Relaxed point defects in Ca2ScSbN4 (P2/c)

Each is one defect in a periodic cell, named by the atoms that it adds and removes. Nearby atoms may have rearranged, and its site needn't be the most stable one. Unless it was free, the lattice is the bulk crystal's, which may come from another functional.

One interstitial Sc atom (Ca24N48Sb12Sc13, charge +2, atomic moments summing to 0.8 μB), loosely relaxed in r2SCAN+rVV10:
97
Lattice="9.7642 0 5.515 7.7485 -6.5427 -5.2072 7.7485 6.5427 -5.2072" pbc="T T T"
Sb 15.038 0.843 -9.163
N 15.8 -0.763 -7.798
N 13.29 0.757 -7.804
N 13.251 -2.406 -7.699
Sc 14.064 2.498 -6.847
Ca 11.136 -2.481 -6.508
Sb 14.115 -0.867 -6.471
Ca 11.179 0.849 -6.458
Ca 11.164 4.122 -6.5
Ca 17.019 0.863 -6.408
Sb 19.891 -0.803 -6.264
N 9.045 -2.411 -5.301
N 14.955 0.739 -5.286
N 9.083 4.143 -5.253
N 9.012 -5.753 -5.242
N 14.881 -2.396 -5.164
N 9.021 0.777 -5.186
N 12.244 -0.907 -5.108
N 12.272 2.559 -5.111
N 12.285 -4.134 -5.044
N 18.182 -0.737 -4.977
N 20.691 0.772 -4.997
N 18.174 2.42 -4.923
Sc 14.145 2.367 -4.38
Sc 7.277 -2.437 -3.982
Ca 10.196 -4.063 -3.851
Sb 7.281 0.879 -3.878
Sc 7.293 4.055 -3.872
Sc 13.103 -2.582 -3.78
Ca 10.066 -0.895 -3.802
Ca 10.23 2.482 -3.803
Ca 10.121 5.754 -3.824
Ca 16.043 -4.06 -3.725
Sc 18.944 -2.479 -3.677
Ca 16.023 -0.804 -3.741
Ca 21.875 -0.837 -3.615
Sb 12.814 0.376 -3.622
Sb 19.003 0.842 -3.649
Sc 12.92 4.403 -3.636
Ca 16.443 2.507 -3.47
N 8.116 -4.105 -2.706
N 5.492 -2.371 -2.562
N 8.114 2.424 -2.604
N 13.952 -4.126 -2.511
N 8.015 -0.766 -2.547
N 5.554 0.787 -2.547
N 11.399 -5.759 -2.442
N 13.823 -0.887 -2.362
N 11.268 0.673 -2.354
N 19.792 2.412 -2.388
N 14.023 2.6 -2.383
N 11.291 4.176 -2.355
N 13.872 5.845 -2.42
N 11.306 -2.437 -2.349
N 17.161 -2.39 -2.298
N 19.734 -0.752 -2.346
N 17.258 0.752 -2.299
N 17.217 4.173 -2.227
Ca 3.402 0.858 -1.293
Ca 9.212 -2.497 -1.154
Sb 6.313 -0.822 -1.244
Sc 6.328 2.494 -1.236
Ca 9.234 4.08 -1.157
Ca 15.096 -5.689 -1.076
Sc 12.146 -4.059 -1.119
Sc 17.995 -4.038 -1.05
Ca 15.078 -2.476 -1.077
Ca 9.21 0.831 -1.139
Ca 15.057 0.862 -1.081
Sc 12.185 2.525 -1.108
Sb 12.088 -0.935 -0.995
Sb 17.999 -0.841 -1.035
Ca 15.106 4.135 -1.016
Sc 18.068 2.502 -0.918
N 7.127 -2.403 0.015
N 4.575 -0.715 0.102
N 7.077 0.768 0.108
N 12.993 -2.424 0.186
N 12.898 0.762 0.18
N 12.968 4.157 0.154
N 10.396 -0.795 0.262
N 16.275 -0.738 0.288
N 10.377 2.426 0.266
N 16.296 5.798 0.31
N 16.21 -4.121 0.355
N 16.225 2.422 0.382
Sb 5.367 0.906 1.433
Ca 14.079 -4.07 1.523
Ca 8.274 -0.844 1.498
Sb 11.194 0.881 1.537
Sc 11.268 -2.455 1.576
Ca 14.138 -0.793 1.567
Ca 14.123 2.484 1.577
N 11.986 -0.738 2.848
N 12.029 2.428 2.783
N 9.483 0.774 2.86
Sb 10.275 -0.832 4.185

One interstitial Sb atom (Ca24N48Sb13Sc12, charge +5), loosely relaxed in r2SCAN+rVV10:
97
Lattice="9.7642 0 5.515 7.7485 -6.5427 -5.2072 7.7485 6.5427 -5.2072" pbc="T T T"
Sb 15.032 0.838 -9.086
N 15.789 -0.758 -7.778
N 13.242 -2.394 -7.71
N 13.314 0.781 -7.746
Ca 11.155 -2.463 -6.486
Ca 11.187 0.83 -6.472
Sb 14.071 -0.863 -6.442
Ca 16.981 0.848 -6.39
Sc 14.1 2.441 -6.44
Ca 11.244 4.077 -6.356
Sb 19.862 -0.849 -6.294
N 9.032 4.152 -5.346
N 9.018 -5.771 -5.21
N 9.057 -2.405 -5.23
N 14.895 -2.414 -5.179
N 9.005 0.802 -5.229
N 12.343 -0.771 -5.099
N 14.818 0.713 -5.136
N 12.27 -4.11 -5.048
N 18.162 -0.726 -4.967
N 20.604 0.818 -4.965
N 12.338 2.432 -5.013
N 18.044 2.535 -4.935
Sc 7.221 -2.481 -3.979
Ca 10.192 -4.12 -3.913
Ca 10.233 -0.774 -3.911
Sb 7.294 0.908 -3.904
Sc 7.27 4.07 -3.894
Sc 13.116 -2.48 -3.809
Sb 13.059 0.821 -3.777
Ca 10.188 2.474 -3.814
Ca 10.177 5.707 -3.806
Ca 16.034 -3.991 -3.736
Sc 18.964 -2.492 -3.659
Ca 16.043 -0.916 -3.731
Sc 13.089 4.041 -3.673
Ca 21.872 -0.842 -3.614
Sb 19.002 0.755 -3.582
Ca 15.81 1.985 -3.567
N 8.078 -4.169 -2.672
N 7.995 -0.684 -2.613
N 5.535 0.822 -2.57
N 8.103 2.441 -2.637
N 13.942 -4.157 -2.515
N 13.899 -0.755 -2.464
N 13.882 2.389 -2.46
N 11.347 -5.741 -2.429
N 5.549 -2.379 -2.405
N 11.378 -2.395 -2.4
N 11.37 0.741 -2.42
N 19.826 2.377 -2.383
N 11.32 4.126 -2.383
N 17.115 4.134 -2.405
N 13.783 5.789 -2.359
N 17.189 -2.419 -2.268
N 19.74 -0.783 -2.323
N 17.273 0.718 -2.313
Ca 9.152 -2.448 -1.793
Sb 6.296 -0.703 -1.288
Ca 3.423 0.85 -1.285
Sb 12.201 -0.862 -1.171
Ca 9.219 0.841 -1.168
Sc 6.322 2.533 -1.247
Ca 9.223 4.077 -1.193
Sc 12.16 -4.024 -1.148
Ca 15.085 -2.471 -1.101
Sc 12.123 2.492 -1.094
Ca 15.057 4.06 -1.06
Sc 17.995 -4.036 -1.017
Sb 17.996 -0.869 -0.996
Ca 15.02 0.807 -0.982
Sc 18.012 2.456 -0.995
Ca 14.997 -5.658 -0.945
N 13.045 -2.406 0.142
N 4.664 -0.775 0.132
N 7.052 0.818 0.051
N 7.408 -2.425 0.152
N 10.381 -0.81 0.22
N 12.853 0.718 0.215
N 12.961 4.141 0.15
N 16.271 -0.763 0.3
N 10.364 2.39 0.3
N 16.211 2.428 0.337
N 16.278 5.782 0.272
N 16.212 -4.117 0.369
Sb 9.302 -2.378 0.813
Sb 5.266 0.916 1.426
Ca 14.215 -4.113 1.633
Ca 14.215 -0.787 1.588
Sb 11.222 0.924 1.594
Ca 14.123 2.508 1.594
Sc 11.7 -2.489 1.716
Ca 7.899 -0.377 1.758
N 12.048 2.431 2.813
N 11.991 -0.746 2.879
N 9.528 0.781 2.909
Sb 10.292 -0.761 4.238

One interstitial Sb atom (Ca24N48Sb13Sc12, charge +3), loosely relaxed in r2SCAN+rVV10:
97
Lattice="9.7642 0 5.515 7.7485 -6.5427 -5.2072 7.7485 6.5427 -5.2072" pbc="T T T"
Sb 15.017 0.822 -9.099
N 15.791 -0.77 -7.765
N 13.296 0.744 -7.759
N 13.255 -2.44 -7.694
Ca 11.12 -2.428 -6.535
Sb 14.075 -0.878 -6.457
Ca 11.129 0.795 -6.506
Sc 14.027 2.389 -6.487
Ca 11.135 3.99 -6.518
Sb 19.892 -0.919 -6.251
Ca 16.92 0.845 -6.33
N 9.034 -2.41 -5.318
N 9.016 -5.779 -5.192
N 14.891 -2.412 -5.17
N 9.015 0.756 -5.231
N 9.087 4.12 -5.242
N 12.151 -3.916 -5.09
N 12.351 -0.748 -5.118
N 20.657 0.733 -5.051
N 14.821 0.78 -5.101
N 12.258 2.333 -5.06
N 18.17 -0.787 -4.993
N 18.083 2.45 -4.871
Sc 7.256 -2.551 -3.995
Ca 9.982 -3.978 -3.868
Ca 10.188 -0.847 -3.864
Sb 7.303 0.865 -3.947
Sc 7.292 4.048 -3.871
Sc 13.133 -2.271 -3.79
Sb 13.113 0.805 -3.782
Ca 10.149 2.438 -3.843
Ca 10.207 5.717 -3.803
Ca 16.035 -4.063 -3.718
Sc 18.943 -2.504 -3.665
Ca 16.056 -0.835 -3.728
Sb 18.935 0.833 -3.66
Ca 16.037 2.46 -3.68
Sc 12.995 3.715 -3.7
Ca 21.881 -0.855 -3.638
Sb 12.625 -4.947 -3.459
N 8.067 -0.829 -2.672
N 8.039 -4.111 -2.585
N 5.458 -2.535 -2.64
N 5.57 0.72 -2.577
N 8.097 2.392 -2.618
N 13.893 -0.751 -2.451
N 11.41 0.744 -2.463
N 13.94 2.33 -2.503
N 13.935 -3.912 -2.371
N 11.303 -2.409 -2.38
N 19.702 -0.772 -2.381
N 19.803 2.369 -2.427
N 11.338 4.128 -2.375
N 11.159 -5.647 -2.298
N 17.161 -2.424 -2.294
N 17.225 0.763 -2.34
N 14.006 5.489 -2.328
N 17.233 4.087 -2.23
Sb 6.298 -1.002 -1.637
Ca 3.399 0.834 -1.261
Ca 9.212 -2.464 -1.173
Ca 9.307 0.803 -1.234
Sc 6.37 2.486 -1.225
Ca 9.241 4.058 -1.167
Ca 15.083 -5.743 -1.108
Sc 17.988 -4.074 -1.061
Sb 12.165 -0.851 -1.122
Ca 15.089 0.812 -1.064
Sc 12.155 2.437 -1.051
Ca 15.083 -2.434 -1.046
Sb 17.981 -0.869 -1.045
Sc 18.017 2.463 -1.011
Ca 15.139 3.99 -1.02
Sc 12.071 -3.944 -0.946
N 4.59 -0.97 -0.127
N 7.385 0.799 0.01
N 7.086 -2.207 0.093
N 12.98 -2.399 0.191
N 10.518 -0.782 0.18
N 12.952 0.779 0.199
N 12.99 4.101 0.161
N 16.221 -4.185 0.329
N 16.271 -0.764 0.308
N 10.391 2.403 0.269
N 16.287 5.762 0.318
N 16.233 2.393 0.377
Sb 6.148 -0.38 0.996
Ca 14.126 -4.139 1.532
Ca 8.746 -0.887 1.519
Ca 14.066 -0.833 1.542
Sb 11.251 0.881 1.548
Sc 11.266 -2.528 1.6
Ca 14.143 2.461 1.603
N 12.053 2.409 2.799
N 11.979 -0.764 2.875
N 9.511 0.777 2.882
Sb 10.289 -0.869 4.243

One interstitial Sb atom (Ca24N48Sb13Sc12, charge +4, atomic moments summing to 0.7 μB), loosely relaxed in r2SCAN+rVV10:
97
Lattice="9.7642 0 5.515 7.7485 -6.5427 -5.2072 7.7485 6.5427 -5.2072" pbc="T T T"
Sb 15.016 0.823 -9.1
N 15.787 -0.768 -7.765
N 13.295 0.747 -7.758
N 13.256 -2.437 -7.69
Ca 11.118 -2.429 -6.537
Sb 14.076 -0.875 -6.457
Ca 11.124 0.798 -6.506
Sc 14.024 2.378 -6.491
Ca 11.131 3.996 -6.514
Ca 16.924 0.843 -6.341
Sb 19.88 -0.922 -6.237
N 9.036 -2.409 -5.312
N 9.017 -5.778 -5.189
N 14.886 -2.411 -5.169
N 9.014 0.757 -5.231
N 9.087 4.119 -5.243
N 12.167 -3.944 -5.088
N 12.347 -0.752 -5.122
N 20.653 0.728 -5.056
N 14.82 0.786 -5.103
N 12.256 2.343 -5.059
N 18.162 -0.785 -4.996
N 18.09 2.44 -4.887
Sc 7.262 -2.553 -3.999
Sb 7.302 0.872 -3.958
Ca 9.987 -3.981 -3.869
Ca 10.186 -0.845 -3.861
Sc 7.288 4.05 -3.876
Sc 13.132 -2.253 -3.798
Sb 13.113 0.802 -3.786
Ca 10.136 2.432 -3.842
Ca 10.194 5.709 -3.801
Ca 16.046 -4.048 -3.707
Sc 18.943 -2.499 -3.663
Ca 16.056 -0.831 -3.729
Sb 18.934 0.829 -3.661
Ca 16.038 2.46 -3.679
Sc 12.954 3.704 -3.68
Ca 21.879 -0.855 -3.636
Sb 12.649 -4.963 -3.48
N 8.066 -0.82 -2.662
N 8.042 -4.108 -2.581
N 5.446 -2.532 -2.63
N 5.559 0.724 -2.578
N 8.087 2.388 -2.616
N 11.411 0.744 -2.462
N 13.933 2.338 -2.506
N 13.945 -3.955 -2.392
N 11.314 -2.421 -2.388
N 13.896 -0.758 -2.447
N 19.701 -0.77 -2.38
N 19.799 2.374 -2.43
N 11.331 4.128 -2.361
N 11.204 -5.681 -2.339
N 17.164 -2.42 -2.29
N 17.226 0.765 -2.342
N 13.977 5.539 -2.331
N 17.233 4.083 -2.231
Sb 6.289 -0.99 -1.682
Ca 3.393 0.835 -1.262
Ca 9.221 -2.467 -1.178
Ca 9.297 0.808 -1.224
Sc 6.366 2.499 -1.231
Ca 9.236 4.055 -1.166
Ca 15.091 -5.741 -1.102
Sc 17.993 -4.072 -1.057
Sb 12.163 -0.852 -1.127
Ca 15.09 0.817 -1.065
Ca 15.091 -2.437 -1.045
Sb 17.982 -0.867 -1.043
Sc 12.15 2.43 -1.038
Sc 18.015 2.462 -1.012
Ca 15.136 3.997 -1.027
Sc 12.071 -3.953 -0.948
N 4.567 -0.933 -0.054
N 7.091 -2.183 0.099
N 7.345 0.832 0.057
N 12.982 -2.413 0.17
N 10.521 -0.785 0.169
N 12.953 0.779 0.2
N 12.991 4.103 0.156
N 16.221 -4.179 0.335
N 16.272 -0.765 0.309
N 10.389 2.401 0.274
N 16.286 5.761 0.317
N 16.229 2.398 0.373
Sb 6.207 -0.471 0.976
Ca 14.122 -4.144 1.531
Ca 8.795 -0.879 1.536
Ca 14.06 -0.837 1.528
Sc 11.27 -2.53 1.6
Sb 11.261 0.889 1.55
Ca 14.144 2.468 1.6
N 12.057 2.415 2.801
N 11.983 -0.767 2.872
N 9.517 0.785 2.89
Sb 10.293 -0.867 4.25

One interstitial Sb atom (Ca24N48Sb13Sc12, charge +2, atomic moments summing to 0.8 μB), loosely relaxed in r2SCAN+rVV10:
97
Lattice="9.7642 0 5.515 7.7485 -6.5427 -5.2072 7.7485 6.5427 -5.2072" pbc="T T T"
Sb 15.014 0.824 -9.097
N 15.794 -0.771 -7.756
N 13.3 0.742 -7.753
N 13.254 -2.435 -7.694
Ca 11.123 -2.434 -6.533
Sb 14.076 -0.874 -6.452
Ca 11.14 0.801 -6.502
Sc 14.035 2.41 -6.475
Ca 11.138 3.996 -6.501
Ca 16.916 0.848 -6.32
Sb 19.883 -0.95 -6.196
N 9.026 -2.401 -5.331
N 9.01 -5.785 -5.193
N 14.894 -2.409 -5.169
N 9.017 0.754 -5.234
N 9.091 4.134 -5.224
N 12.171 -3.925 -5.097
N 12.352 -0.751 -5.117
N 14.822 0.786 -5.095
N 12.275 2.334 -5.06
N 18.15 -0.797 -4.954
N 20.654 0.795 -4.964
N 18.073 2.455 -4.852
Sc 7.248 -2.56 -4.015
Ca 9.972 -3.954 -3.886
Ca 10.192 -0.839 -3.868
Sb 7.306 0.866 -3.949
Sc 7.297 4.049 -3.862
Sc 13.129 -2.283 -3.784
Sb 13.113 0.807 -3.777
Ca 10.16 2.434 -3.843
Ca 10.221 5.733 -3.766
Ca 16.03 -4.067 -3.713
Sc 18.936 -2.509 -3.656
Ca 16.052 -0.832 -3.721
Ca 16.034 2.478 -3.669
Sc 13.017 3.731 -3.674
Ca 21.881 -0.848 -3.625
Sb 18.939 0.849 -3.637
Sb 12.593 -4.976 -3.455
N 5.441 -2.532 -2.663
N 8.068 -0.823 -2.695
N 8.019 -4.107 -2.604
N 5.569 0.716 -2.582
N 8.099 2.392 -2.622
N 13.904 -0.755 -2.453
N 11.409 0.737 -2.459
N 13.942 2.315 -2.495
N 14.286 5.398 -2.492
N 11.016 -5.434 -2.369
N 13.919 -3.937 -2.372
N 11.315 -2.369 -2.382
N 19.699 -0.77 -2.368
N 19.802 2.382 -2.398
N 11.322 4.022 -2.411
N 17.151 -2.429 -2.289
N 17.221 0.771 -2.33
N 17.263 4.078 -2.213
Sb 6.3 -1.017 -1.669
Ca 3.395 0.83 -1.256
Ca 9.224 -2.472 -1.191
Ca 9.302 0.798 -1.231
Sc 6.37 2.486 -1.218
Ca 9.245 4.05 -1.165
Ca 15.049 -5.776 -1.117
Sc 17.977 -4.084 -1.067
Ca 15.068 -2.448 -1.051
Sb 12.162 -0.852 -1.127
Ca 15.085 0.809 -1.059
Sc 12.144 2.432 -1.062
Sc 12.05 -3.96 -0.951
Sb 17.977 -0.869 -1.044
Sc 18.026 2.469 -1.002
Ca 15.143 3.984 -1.003
N 4.586 -0.962 -0.123
N 7.094 -2.21 -0.016
N 7.38 0.845 -0.005
N 12.972 -2.394 0.185
N 10.516 -0.778 0.183
N 12.949 0.775 0.2
N 12.998 4.071 0.195
N 16.212 -4.195 0.316
N 16.263 -0.766 0.303
N 10.385 2.402 0.275
N 16.282 5.761 0.324
N 16.234 2.391 0.383
Sb 6.175 -0.371 0.951
Ca 14.124 -4.13 1.539
Ca 8.737 -0.912 1.546
Ca 14.056 -0.834 1.535
Sb 11.245 0.875 1.546
Sc 11.269 -2.526 1.605
Ca 14.139 2.453 1.609
N 12.05 2.403 2.809
N 11.984 -0.764 2.878
N 9.512 0.774 2.88
Sb 10.294 -0.869 4.251

N in place of one Ca atom (Ca23N49Sb12Sc12, charge +1), loosely relaxed in r2SCAN+rVV10:
96
Lattice="9.7642 0 5.515 7.7485 -6.5427 -5.2072 7.7485 6.5427 -5.2072" pbc="T T T"
Sb 15.038 0.869 -9.1
N 15.786 -0.768 -7.767
N 13.28 0.755 -7.755
N 13.23 -2.415 -7.673
Sb 14.059 -0.845 -6.455
Ca 11.134 0.821 -6.497
Ca 17.028 0.875 -6.494
Ca 11.128 4.09 -6.48
Ca 11.115 -2.52 -6.404
Sc 14.042 2.475 -6.434
Sb 19.919 -0.897 -6.343
N 8.92 -5.833 -5.278
N 8.981 -2.341 -5.329
N 9.053 4.125 -5.269
N 14.915 -2.413 -5.163
N 8.987 0.787 -5.232
N 12.391 -4.152 -5.057
N 12.313 -0.804 -5.069
N 14.81 0.743 -5.115
N 18.198 -0.753 -5.009
N 20.709 0.786 -4.984
N 12.254 2.388 -5.035
N 18.125 2.423 -4.995
Sc 7.301 -2.525 -3.886
Sc 13.239 -2.527 -3.899
Ca 10.091 -0.8 -3.909
Sb 7.262 0.86 -3.902
Sc 7.273 4.066 -3.891
Ca 16.061 -0.817 -3.761
Sb 13.087 0.834 -3.793
Ca 10.175 2.493 -3.836
Sc 13.102 4.037 -3.785
Ca 10.183 5.802 -3.835
Ca 16.054 -4.094 -3.712
Sc 18.94 -2.485 -3.651
Sb 18.95 0.848 -3.677
Ca 16.019 2.452 -3.744
Ca 21.863 -0.845 -3.612
N 10.63 -3.567 -3.539
N 11.082 -2.817 -2.763
N 8.009 -4.135 -2.593
N 8.049 -0.787 -2.569
N 8.108 2.405 -2.62
N 13.9 -4.11 -2.504
N 5.464 -2.408 -2.484
N 5.559 0.762 -2.539
N 13.917 2.381 -2.52
N 13.909 5.743 -2.463
N 11.475 -5.857 -2.386
N 13.802 -0.8 -2.44
N 19.693 -0.758 -2.365
N 11.377 0.683 -2.426
N 17.217 0.78 -2.36
N 19.77 2.422 -2.437
N 11.319 4.107 -2.396
N 17.14 -2.407 -2.316
N 17.162 4.122 -2.305
Sc 6.348 2.466 -1.262
Ca 9.145 -2.517 -1.205
Sb 6.306 -0.864 -1.227
Ca 9.234 0.819 -1.173
Ca 3.347 0.876 -1.171
Ca 9.238 4.082 -1.183
Ca 15.113 -5.732 -1.075
Ca 15.071 -2.471 -1.078
Ca 15.107 0.852 -1.083
Sc 12.152 2.532 -1.117
Ca 15.077 4.064 -1.076
Sc 12.221 -4.222 -1.033
Sc 18.006 -4.046 -0.952
Sb 17.956 -0.846 -1.05
Sb 12.255 -0.662 -0.966
Sc 17.996 2.506 -1.021
N 7.147 -2.433 0.03
N 12.93 -2.394 0.055
N 4.59 -0.775 0.113
N 7.094 0.749 0.094
N 12.983 4.126 0.138
N 10.448 -0.799 0.152
N 16.238 -0.747 0.307
N 12.964 0.826 0.253
N 10.385 2.403 0.28
N 16.233 5.747 0.314
N 16.198 -4.123 0.363
N 16.203 2.421 0.368
Sb 5.369 0.833 1.436
Sc 11.177 -2.495 1.511
Ca 8.277 -0.848 1.467
Ca 14.152 -4.073 1.617
Ca 14.136 -0.828 1.623
Sb 11.189 0.896 1.602
Ca 14.128 2.482 1.616
N 11.952 -0.742 2.836
N 9.454 0.765 2.842
N 12.026 2.426 2.826
Sb 10.223 -0.868 4.194

N in place of one Ca atom (Ca23N49Sb12Sc12, charge +3), loosely relaxed in r2SCAN+rVV10:
96
Lattice="9.7642 0 5.515 7.7485 -6.5427 -5.2072 7.7485 6.5427 -5.2072" pbc="T T T"
Sb 15.009 0.84 -9.092
N 15.786 -0.777 -7.77
N 13.31 0.785 -7.757
N 13.235 -2.418 -7.683
Sb 14.081 -0.838 -6.451
Ca 11.109 4.042 -6.463
Ca 11.112 -2.404 -6.383
Ca 11.089 0.774 -6.375
Ca 16.979 0.803 -6.384
Sc 14.058 2.447 -6.421
Sb 19.89 -0.87 -6.319
N 8.978 -2.492 -5.337
N 8.912 0.808 -5.268
N 9.031 4.121 -5.277
N 8.969 -5.804 -5.235
N 14.909 -2.439 -5.166
N 12.445 -0.759 -5.125
N 14.857 0.79 -5.1
N 12.282 -4.129 -5.031
N 18.195 -0.762 -4.99
N 20.681 0.787 -4.98
N 12.274 2.408 -5.034
N 18.126 2.407 -4.944
Sc 7.279 -2.579 -3.957
Sb 7.216 1.01 -4.044
Ca 10.102 -4.169 -3.948
Sc 13.186 -2.449 -3.889
Sc 7.266 4.09 -3.891
Sb 13.091 0.834 -3.778
Ca 10.185 2.323 -3.818
Ca 10.171 5.668 -3.82
Ca 16.021 -4.079 -3.727
Sc 18.935 -2.471 -3.652
Ca 16.055 -0.825 -3.734
Ca 16.012 2.445 -3.688
Sc 13.069 4.019 -3.738
Ca 21.854 -0.822 -3.589
Sb 18.931 0.844 -3.625
N 9.981 -1.506 -3.015
N 10.98 -2.135 -2.876
N 8.933 -0.983 -2.868
N 8.118 -4.116 -2.61
N 8.092 2.367 -2.646
N 13.863 -4.085 -2.499
N 5.544 -2.368 -2.454
N 5.66 0.71 -2.539
N 13.937 2.429 -2.508
N 13.837 5.808 -2.463
N 11.352 -5.728 -2.436
N 13.836 -0.793 -2.435
N 11.458 0.792 -2.358
N 19.771 2.424 -2.412
N 11.32 4.121 -2.373
N 17.131 -2.408 -2.299
N 19.704 -0.762 -2.338
N 17.205 0.776 -2.342
N 17.151 4.146 -2.316
Ca 3.359 0.843 -1.291
Ca 9.277 0.831 -1.184
Sc 6.32 2.497 -1.239
Ca 9.242 4.06 -1.173
Ca 15.086 -5.714 -1.064
Sc 17.963 -4.047 -1.061
Ca 15.043 -2.471 -1.094
Sb 6.135 -0.864 -1.081
Ca 15.087 0.851 -1.093
Sc 12.165 2.538 -1.104
Sc 17.989 2.527 -1.058
Ca 15.058 4.107 -1.077
Sc 12.203 -4.207 -0.999
Ca 9.2 -2.612 -1.011
Sb 18.001 -0.873 -0.983
Sb 12.256 -0.635 -0.991
N 7.135 -2.38 0.027
N 12.918 -2.382 0.057
N 4.507 -0.762 0.14
N 7.055 0.743 0.078
N 10.442 -0.787 0.152
N 12.978 4.162 0.155
N 12.969 0.823 0.282
N 10.366 2.396 0.274
N 16.137 2.481 0.333
N 16.256 5.784 0.317
N 16.177 -4.12 0.385
N 16.286 -0.744 0.384
Sc 11.19 -2.471 1.535
Ca 8.263 -0.816 1.483
Sb 5.314 0.892 1.48
Ca 14.124 -4.092 1.64
Ca 14.145 -0.84 1.608
Sb 11.177 0.892 1.586
Ca 14.085 2.532 1.603
N 11.959 -0.756 2.836
N 12.013 2.425 2.807
N 9.448 0.759 2.854
Sb 10.23 -0.861 4.181

N in place of one Ca atom (Ca23N49Sb12Sc12, charge -1, atomic moments summing to 1.4 μB), loosely relaxed in r2SCAN+rVV10:
96
Lattice="9.7642 0 5.515 7.7485 -6.5427 -5.2072 7.7485 6.5427 -5.2072" pbc="T T T"
Sb 14.935 0.688 -9.202
N 15.787 -0.762 -7.791
N 13.314 0.748 -7.763
N 13.229 -2.427 -7.682
Ca 11.123 0.799 -6.461
Ca 17.09 0.85 -6.454
Ca 11.146 4.083 -6.476
Ca 11.124 -2.542 -6.39
Sb 14.067 -0.87 -6.425
Sc 14.002 2.488 -6.38
Sb 19.935 -0.87 -6.332
N 8.962 -2.318 -5.416
N 8.893 -5.867 -5.273
N 9.053 4.119 -5.274
N 14.916 -2.405 -5.183
N 8.998 0.762 -5.206
N 12.344 -0.786 -5.09
N 14.838 0.77 -5.14
N 12.288 2.405 -5.054
N 12.36 -4.137 -5.039
N 18.189 -0.763 -5.016
N 20.701 0.772 -4.99
N 18.132 2.418 -4.952
Sc 7.303 -2.432 -3.95
Sb 7.289 0.847 -3.883
Sc 7.275 4.007 -3.881
Sc 13.081 -2.524 -3.762
Ca 10.182 -1.032 -3.809
Ca 16.025 -0.829 -3.757
Sb 13.114 0.832 -3.765
Ca 10.204 2.447 -3.832
Sc 13.107 4.062 -3.761
Ca 10.194 5.791 -3.834
Ca 16.034 -4.074 -3.732
Sc 18.929 -2.498 -3.666
Sb 18.974 0.856 -3.699
Ca 16.035 2.46 -3.749
Ca 21.824 -0.869 -3.598
N 9.097 -3.709 -3.095
N 8.028 -4.216 -2.594
N 8.045 -0.777 -2.559
N 8.119 2.409 -2.622
N 13.955 -4.131 -2.508
N 5.509 -2.421 -2.484
N 13.937 -0.735 -2.458
N 5.568 0.764 -2.534
N 11.4 0.762 -2.453
N 13.944 2.412 -2.526
N 13.92 5.74 -2.465
N 11.476 -5.848 -2.385
N 19.705 -0.758 -2.381
N 17.229 0.779 -2.362
N 19.788 2.409 -2.403
N 11.331 4.118 -2.402
N 17.135 -2.421 -2.337
N 11.467 -2.318 -2.274
N 17.169 4.108 -2.296
Sc 12.155 -4.04 -1.176
Sb 6.328 -0.856 -1.224
Ca 9.26 0.831 -1.191
Ca 3.345 0.882 -1.155
Sc 6.323 2.478 -1.208
Ca 9.246 4.073 -1.189
Ca 15.056 -5.716 -1.09
Ca 15.071 -2.463 -1.085
Ca 9.341 -2.418 -1.133
Sb 12.219 -0.827 -1.087
Sb 17.967 -0.832 -1.081
Ca 15.085 0.845 -1.067
Sc 12.153 2.491 -1.128
Ca 15.071 4.049 -1.077
Sc 18.008 -4.054 -0.976
Sc 18.01 2.482 -1.017
N 7.167 -2.436 0.015
N 4.597 -0.776 0.107
N 7.106 0.747 0.093
N 12.985 4.111 0.14
N 13.029 -2.411 0.195
N 10.459 -0.748 0.236
N 12.941 0.785 0.214
N 16.24 -0.762 0.313
N 10.38 2.41 0.262
N 16.196 5.706 0.288
N 16.235 -4.159 0.401
N 16.212 2.405 0.377
Sb 5.349 0.867 1.429
Sc 11.241 -2.496 1.528
Ca 8.28 -0.843 1.477
Sb 11.194 0.855 1.546
Ca 14.135 -4.072 1.591
Ca 14.123 -0.821 1.621
Ca 14.119 2.459 1.613
N 9.463 0.758 2.847
N 12.026 2.407 2.813
N 11.976 -0.761 2.868
Sb 10.24 -0.886 4.151
